Relaxed structures: Ca3Ti on amorphous HfSiO4

The learned potential PET-MAD made the oxide and the electrode by melting and quenching. DFT then relaxed the atoms toward forces of 0.1 eV/Å.

A periodic stack of oxide and electrode (Ca25Hf19O76Si19Ti8), relaxed in r2SCAN:
147
Lattice="10.5 0 0 0 10.5 0 0 0 25.535" pbc="T T T"
Si 2.086 7.352 0.008
O 3.26 6.237 0.086
O 8.346 3.419 0.317
O 9.211 8.287 0.419
O 4.323 10.227 0.444
O 9.8 0.468 0.599
Hf 6.265 3.59 0.628
O 6.207 8.445 0.821
Si 5.872 10.037 0.914
Hf 2.548 0.03 1.214
O 4.167 3.945 1.313
Si 4.005 5.551 1.321
O 2.167 8.388 1.252
O 9.26 5.962 1.382
O 5.54 6.028 1.464
Si 6.007 7.453 2.067
Si 9.75 0.607 2.202
O 2.987 1.663 2.162
O 0.925 3.933 2.197
Hf 9.492 4.02 2.368
O 5.938 0.05 2.455
Hf 9.175 7.923 2.554
O 9.3 2.068 2.692
O 6.91 3.981 2.693
O 3.109 5.79 2.676
O 0.792 0.273 2.754
Hf 2.727 3.444 2.832
O 8.856 9.88 2.797
O 7.378 7.355 2.871
O 4.779 8.032 2.959
O 0.641 7.335 3.347
O 3.068 9.697 3.314
Hf 2.776 7.659 3.504
Si 6.04 4.296 4.03
O 4.589 3.451 4.082
Hf 5.077 9.975 4.132
O 9.59 4.699 4.257
O 5.753 5.874 4.291
O 1.861 2.537 4.494
Hf 1.825 0.355 4.566
O 9.233 8.111 4.75
Si 0.252 7.688 4.931
O 3.741 0.677 5.192
O 6.252 0.78 5.162
O 6.051 8.506 5.242
O 3.769 7.238 5.349
O 1.459 8.759 5.25
O 6.616 3.71 5.446
Si 5.425 6.995 5.448
Ca 8.038 9.906 5.504
Hf 5.062 2.259 5.846
Si 10.059 4.936 5.775
O 0.449 6.362 5.872
Si 1.75 2.71 6.138
O 1.228 1.185 6.442
O 0.639 3.867 6.435
O 3.223 3.024 6.721
O 6.019 6.359 6.836
O 8.876 4.948 6.864
Ca 2.449 7.389 7.445
Hf 6.949 4.552 7.465
O 5.782 2.817 7.662
Ca 0.183 0.419 8.319
Ca 6.612 7.746 8.832
Ca 3.791 3.426 8.98
Ca 10.123 4.438 8.963
Ca 6.959 1.449 9.254
Ca 3.353 10.228 10.625
Ca 10.323 8.022 10.931
Ca 7.257 4.707 11.156
Ca 3.866 6.516 11.222
Ca 10.489 1.306 12.248
Ca 6.867 9.627 12.567
Ca 4.295 3.049 12.987
Ca 0.79 5.128 13.256
Ti 8.259 6.752 13.577
Ti 6.19 6.166 14.377
Ti 9.966 8.138 14.629
Ca 3.28 8.296 14.638
Ca 8.267 3.494 14.904
Ti 8.97 0.076 15.412
Ti 7.303 8.516 15.457
Ca 5.54 0.819 15.839
Ca 1.463 1.656 16.172
Ti 8.306 6.441 16.435
O 3.718 1.563 16.872
Ca 1.007 6.13 16.939
Ca 4.872 4.776 17.168
Ti 9.424 8.736 17.159
Si 3.623 1.907 18.426
Ca 6.223 8.059 18.653
O 2.02 1.833 18.781
Ca 8.511 0.713 18.866
O 4.355 3.281 18.901
Si 3.426 6.967 18.968
Ca 1.571 9.604 18.964
Ca 8.626 4.141 19.062
O 3.686 8.608 19.249
Ti 9.372 7.473 19.403
O 4.423 0.881 19.463
O 2.004 6.567 19.825
O 7.192 2.413 19.934
O 4.731 6.366 19.952
O 9.911 2.287 20.316
Hf 1.295 2.223 20.68
Hf 5.375 2.434 20.668
O 1.625 4.148 20.828
O 10.097 5.947 20.771
O 6.098 9.105 20.79
Si 1.206 5.686 20.94
O 2.094 0.315 20.975
Hf 4.232 9.956 20.974
O 8.298 0.236 21.052
O 8.469 7.979 21.22
Si 5.074 5.868 21.463
Si 7.59 9.35 21.513
O 4.667 4.277 21.621
O 2.516 8.611 21.727
Hf 8.342 2.381 21.752
O 6.59 6.054 21.887
Hf 8.502 5.777 22.161
O 1.591 6.223 22.438
O 6.471 2.523 22.546
O 4.168 6.681 22.565
Si 2.712 7.352 22.696
O 1.201 1.821 22.774
Hf 1.837 10.237 22.972
O 7.321 9.665 23.122
O 4.008 10.157 23.051
O 8.991 3.909 23.168
Hf 5.623 0.751 23.521
O 0.014 9.694 23.525
Hf 4.629 3.576 23.579
O 8.797 1.558 23.826
O 8.873 6.359 24.106
O 2.425 8.128 24.135
O 2.763 3.449 24.242
Si 1.587 2.378 24.276
Si 9.206 2.996 24.515
Hf 8.881 10.072 24.588
O 5.853 4.725 24.702
O 1.987 0.886 24.935
O 5.382 2.222 24.994
O 0.267 3.01 24.973
O 6.902 0.188 25.394
O 0.691 6.615 25.366
Si 9.571 6.73 25.473

A periodic stack of oxide and electrode (Ca25Hf19O76Si19Ti8), relaxed in r2SCAN:
147
Lattice="10.5 0 0 0 10.5 0 0 0 25.9979" pbc="T T T"
O 6.65 5.321 0.035
O 9.173 3.67 0.083
O 10.233 8.345 0.059
Hf 1.643 8.828 0.091
O 3.844 9.538 0.095
O 1.628 3.054 0.368
Si 8.681 8.439 0.436
O 8.111 9.996 0.535
O 1.297 0.13 0.604
O 3.938 1.565 0.876
O 5.605 7.521 0.915
Hf 7.508 3.888 1.041
Hf 0.115 4.393 1.17
O 7.083 1.897 1.507
O 2.693 7.586 1.602
Si 7.431 0.318 1.738
Hf 1.898 1.61 1.743
O 8.479 7.721 1.853
Hf 4.593 8.722 2.058
O 5.893 10.356 2.122
O 8.719 4.831 2.289
O 0.32 2.834 2.498
O 0.504 6.114 2.47
Hf 5.015 1.887 2.674
O 5.707 3.808 2.695
O 3.162 10.149 2.65
Si 1.73 7.119 2.848
O 8.386 0.182 3.051
O 3.132 2.475 3.185
O 1.018 8.549 3.252
O 1.03 0.63 3.435
Hf 8.938 6.547 3.361
Si 1.954 9.83 3.683
O 5.084 8.181 3.925
O 7.063 6.239 4.09
O 2.603 6.591 4.109
Hf 5.378 5.068 4.316
Hf 10.382 2.082 4.385
O 8.58 8.344 4.478
Si 8.491 9.977 4.52
O 4.916 1.348 4.587
O 8.512 2.721 4.714
O 9.836 5.86 5.11
O 0.989 3.567 5.158
O 3.584 4.464 5.199
O 2.544 9.604 5.15
O 9.704 0.2 5.277
Hf 2.967 2.525 5.322
O 7.061 10.013 5.306
Hf 6.613 7.887 5.387
O 6.264 3.949 5.614
Hf 1.633 5.452 5.729
O 5.148 6.474 5.872
Hf 3.53 7.866 5.917
Si 7.627 3.148 5.977
Hf 5.557 0.604 6.373
O 1.544 7.454 6.412
Si 9.202 5.688 6.618
O 5.21 8.991 6.618
Ca 0.78 9.672 6.636
O 7.144 1.863 6.848
O 4.306 2.242 6.853
O 8.533 4.174 6.883
O 8.101 6.869 6.92
Ca 4.56 4.679 7.418
O 0.094 5.465 7.468
Ca 0.449 3.162 7.988
Ti 3.319 1.609 8.374
Ca 1.655 6.636 8.723
Ca 4.665 9.105 8.954
Ca 7.503 1.635 9.091
Ca 8.153 7.841 9.143
Ca 1.36 10.156 10.03
Ti 2.321 2.746 10.76
Ti 4.521 1.511 11.01
Ca 9.275 4.872 11.197
Ti 8.968 10.294 11.292
Ti 10.349 1.946 11.503
Ca 5.089 4.83 11.54
Ti 6.553 10.297 11.553
Ti 7.706 1.995 12.046
Ca 4.032 8.773 12.604
Ti 2.145 0.888 12.657
Ca 0.68 7.783 12.79
Ca 7.492 7.633 13.392
Ca 1.527 3.883 13.8
Ca 5.151 1.742 14.343
Ca 9.345 0.411 14.423
Ca 8.294 4.054 14.702
Ca 4.058 6.316 15.469
Ca 2.295 9.96 15.901
Ca 10.099 7.107 16.493
Ca 6.351 9.158 16.946
Ca 2.59 3.046 17.357
O 9.166 5.597 17.877
Ca 6.78 5.16 18.007
Ca 9.68 1.069 18.069
O 0.929 4.367 18.762
Si 9.831 4.745 19.034
O 8.97 3.329 19.133
O 7.197 9.243 19.145
Ca 2.876 8.085 19.194
O 6.295 3.261 19.521
O 3.34 3.715 19.516
O 5.469 0.641 19.833
O 8.048 1.203 19.889
Si 1.981 4.412 20.041
Si 6.909 0.026 20.106
Si 7.741 2.818 20.093
Hf 4.64 2.377 20.512
O 9.81 5.305 20.541
O 2.21 5.987 20.463
Hf 7.068 7.644 20.451
O 1.246 3.552 21.186
O 8.709 7.41 21.484
O 2.205 8.349 21.47
O 7.826 3.257 21.633
O 5.565 7.234 21.617
O 7.157 9.862 21.584
Si 9.55 6.107 21.926
Si 2.049 6.792 21.923
O 3.475 2.886 22.222
O 1.448 1.125 22.288
O 5.526 1.516 22.274
Si 1.84 2.677 22.422
O 0.561 6.43 22.505
O 5.773 4.875 22.68
O 3.353 6.272 22.783
Hf 2.512 9.999 22.804
Si 7.337 4.198 22.886
Si 4.999 6.359 22.852
O 4.417 9.438 22.872
O 8.565 5.276 22.969
Hf 6.018 10.352 23.154
Hf 4.891 2.782 23.834
O 1.372 3.433 23.765
O 6.892 3.245 24.114
O 1.76 8.913 24.161
O 3.29 1.037 24.287
O 5.443 6.939 24.291
O 3.675 4 24.872
O 5.641 0.872 24.961
Si 2.071 4.038 25.109
O 7.708 7.713 25.329
Si 4.135 0.544 25.596
O 1.288 5.326 25.713
Si 6.346 6.852 25.65
